Relaxed structures from a DFT study of SiHMe3 adsorbed on bare TiN(111), ending in Ti

They can include metastable forms and reference structures, such as a clean host or a free molecule. Learned potentials proposed many of the starting structures, and made any amorphous part.

A slab (C3H10N36O12SiTi48, net moment 7.1 μB), relaxed in r2SCAN+rVV10 with the first 48 atoms held:
110
Lattice="10.3475 0 0 -5.1737 8.9612 0 0 0 29" pbc="T T F"
O 1.725 0 5
O 6.898 0 5
O -0.862 1.494 5
O 4.311 1.494 5
O 1.725 2.987 5
O 6.898 2.987 5
O -0.862 4.481 5
O 4.311 4.481 5
O -3.449 5.974 5
O 1.725 5.974 5
O -0.862 7.468 5
O 4.311 7.468 5
Ti 3.449 0 5.95
Ti 8.623 0 5.95
Ti 0.862 1.494 5.95
Ti 6.036 1.494 5.95
Ti -1.725 2.987 5.95
Ti 3.449 2.987 5.95
Ti 0.862 4.481 5.95
Ti 6.036 4.481 5.95
Ti -1.725 5.974 5.95
Ti 3.449 5.974 5.95
Ti -4.311 7.468 5.95
Ti 0.862 7.468 5.95
N 0 0 7.17
N 5.174 0 7.17
N 2.587 1.494 7.17
N 7.761 1.494 7.17
N 0 2.987 7.17
N 5.174 2.987 7.17
N -2.587 4.481 7.17
N 2.587 4.481 7.17
N 0 5.974 7.17
N 5.174 5.974 7.17
N -2.587 7.468 7.17
N 2.587 7.468 7.17
Ti 1.725 0 8.389
Ti 6.898 0 8.389
Ti -0.862 1.494 8.389
Ti 4.311 1.494 8.389
Ti 1.725 2.987 8.389
Ti 6.898 2.987 8.389
Ti -0.862 4.481 8.389
Ti 4.311 4.481 8.389
Ti -3.449 5.974 8.389
Ti 1.725 5.974 8.389
Ti -0.862 7.468 8.389
Ti 4.311 7.468 8.389
N 3.45 0.003 9.629
N 8.624 0.003 9.63
N 0.864 1.496 9.63
N 6.038 1.498 9.63
N -1.722 2.99 9.629
N 3.451 2.99 9.63
N 0.864 4.483 9.63
N 6.037 4.484 9.63
N -1.722 5.978 9.63
N 3.451 5.978 9.63
N -4.309 7.47 9.63
N 0.865 7.471 9.63
Ti 5.174 0.001 10.865
Ti 2.583 1.497 10.872
Ti 7.761 1.492 10.871
Ti 0.005 2.985 10.872
Ti 5.174 2.987 10.87
Ti -2.586 4.481 10.865
Ti 2.587 4.482 10.868
Ti 0 5.975 10.872
Ti 5.178 5.978 10.872
Ti -2.59 7.467 10.871
Ti 2.588 7.474 10.871
Ti -5.174 8.96 10.851
N 1.726 0.005 12.085
N 6.898 0.005 12.084
N -0.859 1.498 12.084
N 4.317 1.497 12.085
N 1.729 2.996 12.084
N 6.902 2.995 12.085
N -0.862 4.486 12.085
N 4.312 4.484 12.086
N -3.445 5.977 12.083
N 1.728 5.978 12.086
N -0.859 7.475 12.085
N 4.316 7.474 12.083
Ti 3.458 0.011 13.208
Ti 8.637 0.013 13.212
Ti 0.865 1.497 13.214
Ti 6.049 1.502 13.214
Ti -1.722 2.999 13.208
Ti 3.452 2.99 13.214
Ti 0.863 4.486 13.214
Ti 6.044 4.498 13.212
Ti -1.722 5.988 13.214
Ti 3.455 5.981 13.207
Ti -4.31 7.484 13.214
Ti 0.871 7.482 13.214
H 0.007 0.018 14.299
Si 0.038 0.075 15.96
H 6.208 6.727 16.044
H 7.896 0.401 16.127
H 1.56 2.076 16.097
H -0.113 2.501 16.497
H 3.183 7.689 16.486
H -2.96 7.96 16.513
C 0.647 1.725 16.583
C -4.011 7.677 16.569
C 3.483 8.731 16.592
H 0.879 1.575 17.645
H -4.276 7.503 17.62
H 8.681 0.019 17.661

A slab (C3H10N36O12SiTi48, net moment 7.4 μB), relaxed in r2SCAN+rVV10 with the first 48 atoms held:
110
Lattice="10.3475 0 0 -5.1737 8.9612 0 0 0 29" pbc="T T F"
O 1.725 0 5
O 6.898 0 5
O -0.862 1.494 5
O 4.311 1.494 5
O 1.725 2.987 5
O 6.898 2.987 5
O -0.862 4.481 5
O 4.311 4.481 5
O -3.449 5.974 5
O 1.725 5.974 5
O -0.862 7.468 5
O 4.311 7.468 5
Ti 3.449 0 5.95
Ti 8.623 0 5.95
Ti 0.862 1.494 5.95
Ti 6.036 1.494 5.95
Ti -1.725 2.987 5.95
Ti 3.449 2.987 5.95
Ti 0.862 4.481 5.95
Ti 6.036 4.481 5.95
Ti -1.725 5.974 5.95
Ti 3.449 5.974 5.95
Ti -4.311 7.468 5.95
Ti 0.862 7.468 5.95
N 0 0 7.17
N 5.174 0 7.17
N 2.587 1.494 7.17
N 7.761 1.494 7.17
N 0 2.987 7.17
N 5.174 2.987 7.17
N -2.587 4.481 7.17
N 2.587 4.481 7.17
N 0 5.974 7.17
N 5.174 5.974 7.17
N -2.587 7.468 7.17
N 2.587 7.468 7.17
Ti 1.725 0 8.389
Ti 6.898 0 8.389
Ti -0.862 1.494 8.389
Ti 4.311 1.494 8.389
Ti 1.725 2.987 8.389
Ti 6.898 2.987 8.389
Ti -0.862 4.481 8.389
Ti 4.311 4.481 8.389
Ti -3.449 5.974 8.389
Ti 1.725 5.974 8.389
Ti -0.862 7.468 8.389
Ti 4.311 7.468 8.389
N 3.451 0.004 9.63
N 8.625 0.004 9.629
N 0.864 1.496 9.629
N 6.038 1.497 9.629
N -1.722 2.989 9.63
N 3.451 2.991 9.629
N 0.864 4.484 9.63
N 6.038 4.485 9.629
N -1.725 5.977 9.63
N 3.449 5.978 9.63
N -4.309 7.469 9.63
N 0.863 7.471 9.629
Ti 0.002 0 10.868
Ti 5.173 0.002 10.867
Ti 2.588 1.494 10.867
Ti 7.761 1.494 10.866
Ti -0.001 2.988 10.866
Ti 5.175 2.99 10.87
Ti -2.585 4.48 10.866
Ti 2.587 4.482 10.867
Ti -0.001 5.976 10.868
Ti 5.172 5.975 10.866
Ti -2.586 7.469 10.868
Ti 2.587 7.468 10.865
N 1.73 0.003 12.086
N 6.902 0.005 12.087
N -0.86 1.499 12.083
N 4.313 1.497 12.083
N 1.726 2.993 12.088
N 6.903 2.993 12.085
N -0.863 4.485 12.085
N 4.313 4.488 12.086
N -3.446 5.979 12.085
N 1.728 5.979 12.083
N -0.863 7.474 12.085
N 4.315 7.47 12.083
Ti 3.454 0.008 13.203
Ti 8.639 0.004 13.208
Ti 0.868 1.493 13.21
Ti 6.043 1.511 13.209
Ti -1.719 2.999 13.203
Ti 3.46 3.001 13.211
Ti 0.858 4.497 13.21
Ti 6.043 4.493 13.227
Ti -1.722 5.984 13.231
Ti 3.456 5.987 13.203
Ti -4.306 7.475 13.23
Ti 0.858 7.473 13.208
H -3.451 5.983 14.501
Si 6.886 5.98 16.106
H 6.141 3.597 16.24
H -1.024 6.522 16.244
H 5.192 7.814 16.266
H 4.784 4.704 16.503
H -1.308 4.794 16.51
H -3.515 8.439 16.499
C 5.847 4.549 16.685
C -1.704 5.794 16.691
C -4.176 7.594 16.695
H 6.005 4.472 17.768
H -1.719 5.971 17.773
H -4.3 7.497 17.78

A slab (C3H10N36O12SiTi48, net moment 2.6 μB), relaxed in r2SCAN+rVV10 with the first 48 atoms held:
110
Lattice="10.3475 0 0 -5.1737 8.9612 0 0 0 29" pbc="T T F"
O 1.725 0 5
O 6.898 0 5
O -0.862 1.494 5
O 4.311 1.494 5
O 1.725 2.987 5
O 6.898 2.987 5
O -0.862 4.481 5
O 4.311 4.481 5
O -3.449 5.974 5
O 1.725 5.974 5
O -0.862 7.468 5
O 4.311 7.468 5
Ti 3.449 0 5.95
Ti 8.623 0 5.95
Ti 0.862 1.494 5.95
Ti 6.036 1.494 5.95
Ti -1.725 2.987 5.95
Ti 3.449 2.987 5.95
Ti 0.862 4.481 5.95
Ti 6.036 4.481 5.95
Ti -1.725 5.974 5.95
Ti 3.449 5.974 5.95
Ti -4.311 7.468 5.95
Ti 0.862 7.468 5.95
N 0 0 7.17
N 5.174 0 7.17
N 2.587 1.494 7.17
N 7.761 1.494 7.17
N 0 2.987 7.17
N 5.174 2.987 7.17
N -2.587 4.481 7.17
N 2.587 4.481 7.17
N 0 5.974 7.17
N 5.174 5.974 7.17
N -2.587 7.468 7.17
N 2.587 7.468 7.17
Ti 1.725 0 8.389
Ti 6.898 0 8.389
Ti -0.862 1.494 8.389
Ti 4.311 1.494 8.389
Ti 1.725 2.987 8.389
Ti 6.898 2.987 8.389
Ti -0.862 4.481 8.389
Ti 4.311 4.481 8.389
Ti -3.449 5.974 8.389
Ti 1.725 5.974 8.389
Ti -0.862 7.468 8.389
Ti 4.311 7.468 8.389
N 3.453 0.006 9.629
N 8.615 0.003 9.631
N 0.866 1.49 9.631
N 6.041 1.506 9.632
N -1.713 2.986 9.627
N 3.456 2.991 9.634
N 0.868 4.472 9.634
N 6.043 4.494 9.629
N -1.717 5.978 9.627
N 3.441 5.977 9.627
N -4.314 7.473 9.628
N 0.859 7.471 9.63
Ti 5.177 0.011 10.849
Ti -2.578 7.472 10.848
Ti 10.332 0.006 10.864
Ti 2.592 1.498 10.857
Ti 7.766 1.508 10.868
Ti 0.011 2.961 10.888
Ti 5.185 3.012 10.877
Ti -2.565 4.481 10.854
Ti 2.597 4.477 10.869
Ti 0.02 5.967 10.863
Ti 5.153 5.981 10.869
Ti 2.57 7.465 10.876
N -3.452 5.981 12.047
N -0.864 7.475 12.043
N 6.887 0.006 12.094
N -0.848 1.475 12.1
N 4.315 1.489 12.089
N 1.743 2.977 12.104
N 6.921 3.028 12.078
N -0.846 4.476 12.075
N 4.318 4.513 12.087
N 1.716 5.983 12.109
N 4.285 7.475 12.07
N -3.437 8.956 12.053
Ti 8.605 0.011 13.186
Ti 6.041 1.518 13.182
Ti -1.708 3.006 13.192
Ti 3.476 2.986 13.193
Ti 0.866 4.481 13.188
Ti 6.073 4.519 13.218
Ti -1.745 5.987 13.246
Ti 3.441 5.987 13.198
Ti -4.322 7.487 13.205
Ti 0.923 1.428 13.267
Ti 0.756 7.509 13.273
Ti -1.707 8.918 13.338
H 5.257 0.184 14.167
H 2.682 1.601 14.178
H -2.55 4.43 14.18
H -0.516 6.257 14.747
C -1.033 7.311 14.928
C -3.878 8.697 14.954
H 5.414 8.283 15.067
Si -2.861 7.118 15.318
H 1.362 0.507 15.725
H -0.422 7.634 15.776
C -3.205 6.421 17.017
H -2.738 5.44 17.123
H 6.068 6.309 17.169
H -2.811 7.078 17.796

A slab (C3H10N36O12SiTi48, net moment 6.2 μB), relaxed in r2SCAN+rVV10 with the first 48 atoms held:
110
Lattice="10.3475 0 0 -5.1737 8.9612 0 0 0 29" pbc="T T F"
O 1.725 0 5
O 6.898 0 5
O -0.862 1.494 5
O 4.311 1.494 5
O 1.725 2.987 5
O 6.898 2.987 5
O -0.862 4.481 5
O 4.311 4.481 5
O -3.449 5.974 5
O 1.725 5.974 5
O -0.862 7.468 5
O 4.311 7.468 5
Ti 3.449 0 5.95
Ti 8.623 0 5.95
Ti 0.862 1.494 5.95
Ti 6.036 1.494 5.95
Ti -1.725 2.987 5.95
Ti 3.449 2.987 5.95
Ti 0.862 4.481 5.95
Ti 6.036 4.481 5.95
Ti -1.725 5.974 5.95
Ti 3.449 5.974 5.95
Ti -4.311 7.468 5.95
Ti 0.862 7.468 5.95
N 0 0 7.17
N 5.174 0 7.17
N 2.587 1.494 7.17
N 7.761 1.494 7.17
N 0 2.987 7.17
N 5.174 2.987 7.17
N -2.587 4.481 7.17
N 2.587 4.481 7.17
N 0 5.974 7.17
N 5.174 5.974 7.17
N -2.587 7.468 7.17
N 2.587 7.468 7.17
Ti 1.725 0 8.389
Ti 6.898 0 8.389
Ti -0.862 1.494 8.389
Ti 4.311 1.494 8.389
Ti 1.725 2.987 8.389
Ti 6.898 2.987 8.389
Ti -0.862 4.481 8.389
Ti 4.311 4.481 8.389
Ti -3.449 5.974 8.389
Ti 1.725 5.974 8.389
Ti -0.862 7.468 8.389
Ti 4.311 7.468 8.389
N 3.453 0.006 9.626
N 8.625 0 9.629
N 0.866 1.5 9.626
N 6.039 1.499 9.628
N -1.726 2.992 9.628
N 3.453 2.993 9.63
N 0.865 4.486 9.628
N 6.034 4.484 9.632
N -1.726 5.975 9.629
N 3.452 5.974 9.632
N -4.31 7.47 9.628
N 0.867 7.469 9.628
Ti 0.008 0.005 10.862
Ti 5.178 0.002 10.864
Ti 2.592 1.503 10.864
Ti 7.762 1.49 10.86
Ti -0.001 2.992 10.865
Ti 5.185 2.984 10.882
Ti 2.578 4.489 10.881
Ti 7.75 4.483 10.876
Ti -0.004 5.973 10.86
Ti 5.176 5.978 10.867
Ti -2.586 7.477 10.863
Ti 2.594 7.46 10.876
N 1.739 0.025 12.067
N 6.904 0.003 12.079
N -0.863 1.5 12.078
N 4.318 1.498 12.087
N 1.725 2.995 12.087
N 6.9 2.989 12.093
N -0.863 4.487 12.079
N 4.312 4.482 12.061
N 1.725 5.977 12.093
N 6.895 5.974 12.086
N -0.856 7.47 12.078
N 4.313 7.465 12.087
Ti 3.459 0.005 13.193
Ti 8.633 0.007 13.201
Ti 0.862 1.505 13.193
Ti 6.046 1.5 13.201
Ti -1.729 3.002 13.199
Ti 0.862 4.492 13.201
Ti -1.724 5.986 13.201
Ti -4.303 7.481 13.172
Ti 0.878 7.472 13.199
Ti 3.457 3.001 13.251
Ti 6.002 4.49 13.303
Ti 3.474 5.949 13.303
H 5.232 6.075 14.161
H 2.922 2.074 15.164
H 6.85 4.405 15.316
H 2.98 6.641 15.316
Si 4.225 4.329 15.374
C 3.321 2.768 15.956
C 6.002 4.332 16.047
C 3.345 5.873 16.049
H 3.986 2.135 16.547
H 2.437 3.031 16.542
H 6.198 3.4 16.579
H 2.441 5.577 16.585
H 6.169 5.179 16.717
H 3.999 6.441 16.714

A slab (C3H10N36O12SiTi48, net moment 6.2 μB), relaxed in r2SCAN+rVV10 with the first 48 atoms held:
110
Lattice="10.3475 0 0 -5.1737 8.9612 0 0 0 29" pbc="T T F"
O 1.725 0 5
O 6.898 0 5
O -0.862 1.494 5
O 4.311 1.494 5
O 1.725 2.987 5
O 6.898 2.987 5
O -0.862 4.481 5
O 4.311 4.481 5
O -3.449 5.974 5
O 1.725 5.974 5
O -0.862 7.468 5
O 4.311 7.468 5
Ti 3.449 0 5.95
Ti 8.623 0 5.95
Ti 0.862 1.494 5.95
Ti 6.036 1.494 5.95
Ti -1.725 2.987 5.95
Ti 3.449 2.987 5.95
Ti 0.862 4.481 5.95
Ti 6.036 4.481 5.95
Ti -1.725 5.974 5.95
Ti 3.449 5.974 5.95
Ti -4.311 7.468 5.95
Ti 0.862 7.468 5.95
N 0 0 7.17
N 5.174 0 7.17
N 2.587 1.494 7.17
N 7.761 1.494 7.17
N 0 2.987 7.17
N 5.174 2.987 7.17
N -2.587 4.481 7.17
N 2.587 4.481 7.17
N 0 5.974 7.17
N 5.174 5.974 7.17
N -2.587 7.468 7.17
N 2.587 7.468 7.17
Ti 1.725 0 8.389
Ti 6.898 0 8.389
Ti -0.862 1.494 8.389
Ti 4.311 1.494 8.389
Ti 1.725 2.987 8.389
Ti 6.898 2.987 8.389
Ti -0.862 4.481 8.389
Ti 4.311 4.481 8.389
Ti -3.449 5.974 8.389
Ti 1.725 5.974 8.389
Ti -0.862 7.468 8.389
Ti 4.311 7.468 8.389
N 3.452 0 9.629
N 8.627 0 9.626
N 0.867 1.494 9.624
N 6.038 1.499 9.629
N -1.723 2.99 9.626
N 3.453 2.993 9.629
N 0.862 4.486 9.63
N 6.039 4.486 9.631
N -1.726 5.977 9.632
N 3.452 5.976 9.628
N -4.309 7.467 9.631
N 0.859 7.47 9.628
Ti 5.176 0.005 10.862
Ti 2.591 1.496 10.865
Ti 7.768 1.492 10.86
Ti 0 2.982 10.862
Ti 5.181 2.999 10.876
Ti -2.585 4.477 10.867
Ti 2.582 4.482 10.86
Ti -0.011 5.975 10.876
Ti 5.165 5.97 10.882
Ti -2.577 7.475 10.881
Ti 2.586 7.467 10.865
Ti -5.168 8.954 10.864
N 1.731 0.005 12.087
N 6.899 0.003 12.077
N -0.847 1.477 12.066
N 4.316 1.499 12.078
N 1.731 2.992 12.078
N 6.901 2.998 12.089
N -0.865 4.492 12.084
N 4.312 4.488 12.095
N -3.449 5.982 12.061
N 1.723 5.978 12.081
N -0.861 7.474 12.093
N 4.313 7.469 12.083
Ti 3.458 0.01 13.201
Ti 8.626 0.006 13.192
Ti 0.871 1.507 13.19
Ti 6.044 1.505 13.198
Ti -1.71 2.992 13.172
Ti 3.463 3.001 13.201
Ti 0.862 4.486 13.202
Ti 3.45 5.983 13.199
Ti 0.86 7.474 13.201
Ti 6.064 4.522 13.302
Ti -1.759 5.981 13.3
Ti -4.308 7.474 13.256
H -2.528 4.395 14.161
H -4.836 8.402 15.156
H 5.575 3.831 15.327
H -0.906 6.07 15.312
Si -3.532 6.144 15.373
C -4.438 7.705 15.948
C -1.753 6.154 16.043
C 5.942 4.6 16.056
H 5.024 7.443 16.532
H -3.775 8.34 16.54
H 5.042 4.895 16.599
H -1.559 7.096 16.56
H 6.602 4.034 16.717
H -1.583 5.318 16.725

A slab (C3H10N36O12SiTi48, net moment 5.2 μB), relaxed in rev-vdW-DF2 with the first 48 atoms held:
110
Lattice="10.362 0 0 -5.181 8.9737 0 0 0 29.0406" pbc="T T F"
O 1.727 0 5.007
O 6.908 0 5.007
O -0.863 1.496 5.007
O 4.317 1.496 5.007
O 1.727 2.991 5.007
O 6.908 2.991 5.007
O -0.863 4.487 5.007
O 4.317 4.487 5.007
O -3.454 5.982 5.007
O 1.727 5.982 5.007
O -0.863 7.479 5.007
O 4.317 7.479 5.007
Ti 3.454 0 5.958
Ti 8.635 0 5.958
Ti 0.863 1.496 5.958
Ti 6.045 1.496 5.958
Ti -1.727 2.991 5.958
Ti 3.454 2.991 5.958
Ti 0.863 4.487 5.958
Ti 6.045 4.487 5.958
Ti -1.727 5.982 5.958
Ti 3.454 5.982 5.958
Ti -4.317 7.479 5.958
Ti 0.863 7.479 5.958
N 0 0 7.18
N 5.181 0 7.18
N 2.591 1.496 7.18
N 7.772 1.496 7.18
N 0 2.991 7.18
N 5.181 2.991 7.18
N -2.591 4.487 7.18
N 2.591 4.487 7.18
N 0 5.982 7.18
N 5.181 5.982 7.18
N -2.591 7.479 7.18
N 2.591 7.479 7.18
Ti 1.727 0 8.401
Ti 6.908 0 8.401
Ti -0.863 1.496 8.401
Ti 4.317 1.496 8.401
Ti 1.727 2.991 8.401
Ti 6.908 2.991 8.401
Ti -0.863 4.487 8.401
Ti 4.317 4.487 8.401
Ti -3.454 5.982 8.401
Ti 1.727 5.982 8.401
Ti -0.863 7.479 8.401
Ti 4.317 7.479 8.401
N 3.454 0.003 9.641
N 8.636 0.003 9.641
N 0.865 1.499 9.642
N 6.046 1.499 9.641
N -1.724 2.993 9.64
N 3.455 2.994 9.641
N 0.865 4.489 9.641
N 6.046 4.49 9.641
N -1.725 5.986 9.641
N 3.456 5.986 9.641
N -4.315 7.48 9.641
N 0.865 7.481 9.641
Ti 0 0 10.867
Ti 5.18 0.001 10.877
Ti 2.587 1.5 10.885
Ti 7.771 1.494 10.883
Ti 0.005 2.991 10.885
Ti 5.182 2.992 10.882
Ti -2.589 4.486 10.876
Ti 2.591 4.489 10.878
Ti 0 5.984 10.882
Ti 5.186 5.986 10.884
Ti -2.592 7.477 10.884
Ti 2.591 7.484 10.884
N 1.728 0.004 12.11
N 6.905 0.004 12.111
N -0.86 1.499 12.109
N 4.321 1.499 12.111
N 1.732 3 12.11
N 6.911 2.997 12.111
N -0.862 4.492 12.111
N 4.319 4.49 12.111
N -3.449 5.982 12.11
N 1.729 5.985 12.111
N -0.86 7.483 12.111
N 4.321 7.484 12.109
Ti 3.46 0.009 13.216
Ti 8.644 0.009 13.222
Ti 0.867 1.5 13.225
Ti 6.051 1.505 13.215
Ti -1.724 3 13.216
Ti 3.457 2.996 13.217
Ti 0.866 4.493 13.218
Ti 6.05 4.498 13.215
Ti -1.723 5.992 13.216
Ti 3.458 5.989 13.215
Ti -4.316 7.489 13.223
Ti 0.87 7.488 13.216
H 0.004 0.013 14.336
Si 0.014 0.043 15.999
H 1.646 1.964 16.131
H 6.06 6.646 16.098
H 7.898 0.504 16.156
H -0.017 2.499 16.494
H -3.023 7.822 16.503
H 3.079 7.759 16.477
C 0.7 1.677 16.613
C -4.094 7.602 16.603
C 3.439 8.787 16.618
H 8.648 0.033 17.702
H 0.904 1.535 17.691
H 6.031 7.468 17.675

A slab (C3H10N36O12SiTi48, net moment 4.9 μB), relaxed in vdW-DF2 with the first 48 atoms held:
110
Lattice="10.6041 0 0 -5.3021 9.1834 0 0 0 29.7192" pbc="T T F"
O 1.768 0 5.124
O 7.069 0 5.124
O -0.883 1.531 5.124
O 4.418 1.531 5.124
O 1.768 3.061 5.124
O 7.069 3.061 5.124
O -0.883 4.592 5.124
O 4.418 4.592 5.124
O -3.535 6.122 5.124
O 1.768 6.122 5.124
O -0.883 7.653 5.124
O 4.418 7.653 5.124
Ti 3.534 0 6.098
Ti 8.837 0 6.098
Ti 0.883 1.531 6.098
Ti 6.186 1.531 6.098
Ti -1.768 3.061 6.098
Ti 3.534 3.061 6.098
Ti 0.883 4.592 6.098
Ti 6.186 4.592 6.098
Ti -1.768 6.122 6.098
Ti 3.534 6.122 6.098
Ti -4.418 7.653 6.098
Ti 0.883 7.653 6.098
N 0 0 7.348
N 5.302 0 7.348
N 2.651 1.531 7.348
N 7.953 1.531 7.348
N 0 3.061 7.348
N 5.302 3.061 7.348
N -2.651 4.592 7.348
N 2.651 4.592 7.348
N 0 6.122 7.348
N 5.302 6.122 7.348
N -2.651 7.653 7.348
N 2.651 7.653 7.348
Ti 1.768 0 8.597
Ti 7.069 0 8.597
Ti -0.883 1.531 8.597
Ti 4.418 1.531 8.597
Ti 1.768 3.061 8.597
Ti 7.069 3.061 8.597
Ti -0.883 4.592 8.597
Ti 4.418 4.592 8.597
Ti -3.535 6.122 8.597
Ti 1.768 6.122 8.597
Ti -0.883 7.653 8.597
Ti 4.418 7.653 8.597
N 3.537 0.003 9.862
N 8.838 0.003 9.864
N 0.885 1.532 9.864
N 6.188 1.534 9.862
N -1.766 3.064 9.862
N 3.536 3.062 9.863
N 0.884 4.593 9.863
N 6.186 4.595 9.862
N -1.765 6.126 9.862
N 3.535 6.124 9.862
N -4.417 7.656 9.864
N 0.886 7.655 9.862
Ti 0 0 11.122
Ti 5.304 0 11.128
Ti 2.647 1.531 11.136
Ti 7.955 1.529 11.134
Ti 0.002 3.058 11.136
Ti 5.302 3.062 11.133
Ti -2.652 4.593 11.128
Ti 2.65 4.591 11.13
Ti 0 6.123 11.133
Ti 5.304 6.127 11.135
Ti -2.653 7.654 11.135
Ti 2.654 7.657 11.135
N 1.767 0.004 12.399
N 7.069 0.004 12.391
N -0.881 1.532 12.399
N 4.423 1.534 12.391
N 1.77 3.067 12.39
N 7.07 3.067 12.391
N -0.884 4.598 12.391
N 4.418 4.593 12.392
N -3.532 6.124 12.391
N 1.768 6.123 12.392
N -0.879 7.657 12.391
N 4.422 7.659 12.398
Ti 3.546 0.007 13.522
Ti 8.83 0.007 13.525
Ti 0.894 1.549 13.529
Ti 6.194 1.541 13.527
Ti -1.767 3.075 13.522
Ti 3.538 3.062 13.528
Ti 0.883 4.596 13.528
Ti 6.187 4.603 13.526
Ti -1.763 6.135 13.526
Ti 3.536 6.124 13.522
Ti -4.409 7.651 13.525
Ti 0.892 7.66 13.526
H 0.009 0.015 14.898
Si 0.013 0.022 16.541
H 8.28 0.909 16.833
H 1.949 1.604 16.83
H 0.417 2.489 16.83
H 5.72 6.737 16.824
H -3.353 7.624 16.834
H 2.975 8.323 16.825
C 8.831 0.022 17.149
C 0.907 1.568 17.149
C -4.397 7.658 17.149
H 8.871 0.017 18.245
H 0.886 1.533 18.246
H -4.422 7.689 18.245

A slab (C3H10N36O12SiTi48), relaxed in rev-vdW-DF2 with the first 48 atoms held:
110
Lattice="10.362 0 0 -5.181 8.9737 0 0 0 29.0406" pbc="T T F"
O 1.727 0 5.007
O 6.908 0 5.007
O -0.863 1.496 5.007
O 4.317 1.496 5.007
O 1.727 2.991 5.007
O 6.908 2.991 5.007
O -0.863 4.487 5.007
O 4.317 4.487 5.007
O -3.454 5.982 5.007
O 1.727 5.982 5.007
O -0.863 7.479 5.007
O 4.317 7.479 5.007
Ti 3.454 0 5.958
Ti 8.635 0 5.958
Ti 0.863 1.496 5.958
Ti 6.045 1.496 5.958
Ti -1.727 2.991 5.958
Ti 3.454 2.991 5.958
Ti 0.863 4.487 5.958
Ti 6.045 4.487 5.958
Ti -1.727 5.982 5.958
Ti 3.454 5.982 5.958
Ti -4.317 7.479 5.958
Ti 0.863 7.479 5.958
N 0 0 7.18
N 5.181 0 7.18
N 2.591 1.496 7.18
N 7.772 1.496 7.18
N 0 2.991 7.18
N 5.181 2.991 7.18
N -2.591 4.487 7.18
N 2.591 4.487 7.18
N 0 5.982 7.18
N 5.181 5.982 7.18
N -2.591 7.479 7.18
N 2.591 7.479 7.18
Ti 1.727 0 8.401
Ti 6.908 0 8.401
Ti -0.863 1.496 8.401
Ti 4.317 1.496 8.401
Ti 1.727 2.991 8.401
Ti 6.908 2.991 8.401
Ti -0.863 4.487 8.401
Ti 4.317 4.487 8.401
Ti -3.454 5.982 8.401
Ti 1.727 5.982 8.401
Ti -0.863 7.479 8.401
Ti 4.317 7.479 8.401
N 3.458 0.005 9.642
N 8.626 0.002 9.644
N 0.867 1.493 9.645
N 6.049 1.508 9.644
N -1.716 2.99 9.64
N 3.46 2.996 9.646
N 0.868 4.478 9.646
N 6.051 4.499 9.643
N -1.719 5.987 9.639
N 3.445 5.986 9.639
N -4.32 7.483 9.64
N 0.861 7.482 9.644
Ti 5.183 0.012 10.866
Ti 10.347 0.003 10.873
Ti 2.596 1.5 10.869
Ti 7.778 1.51 10.881
Ti 0.01 2.966 10.9
Ti 5.191 3.015 10.888
Ti -2.566 4.489 10.867
Ti 2.599 4.485 10.88
Ti 0.02 5.976 10.877
Ti 5.159 5.992 10.88
Ti -2.581 7.482 10.863
Ti 2.574 7.474 10.889
N 6.9 0.005 12.121
N -0.847 1.476 12.131
N 4.321 1.494 12.115
N 1.743 2.985 12.126
N 6.93 3.031 12.101
N -0.844 4.487 12.107
N 4.323 4.518 12.113
N 1.715 5.992 12.139
N 6.904 5.987 12.064
N -0.867 7.483 12.062
N 4.289 7.482 12.099
N -3.44 8.966 12.071
Ti 8.623 0.011 13.196
Ti 6.051 1.515 13.192
Ti -1.72 3.013 13.204
Ti 3.468 2.986 13.204
Ti 0.87 4.486 13.198
Ti 6.084 4.522 13.225
Ti 3.441 5.987 13.205
Ti -4.328 7.495 13.21
Ti 0.932 1.427 13.272
Ti -1.761 5.997 13.258
Ti 0.757 7.523 13.278
Ti -1.702 8.936 13.34
H 5.265 0.182 14.196
H 2.684 1.593 14.217
H -2.557 4.438 14.214
H -0.557 6.251 14.809
C -1.054 7.318 14.954
H 5.343 8.252 15.044
C -3.958 8.706 14.954
Si -2.899 7.131 15.332
H 1.266 0.499 15.741
H -0.446 7.664 15.804
C -3.244 6.449 17.049
H -2.767 5.465 17.167
H 6.036 6.333 17.204
H -2.849 7.124 17.824
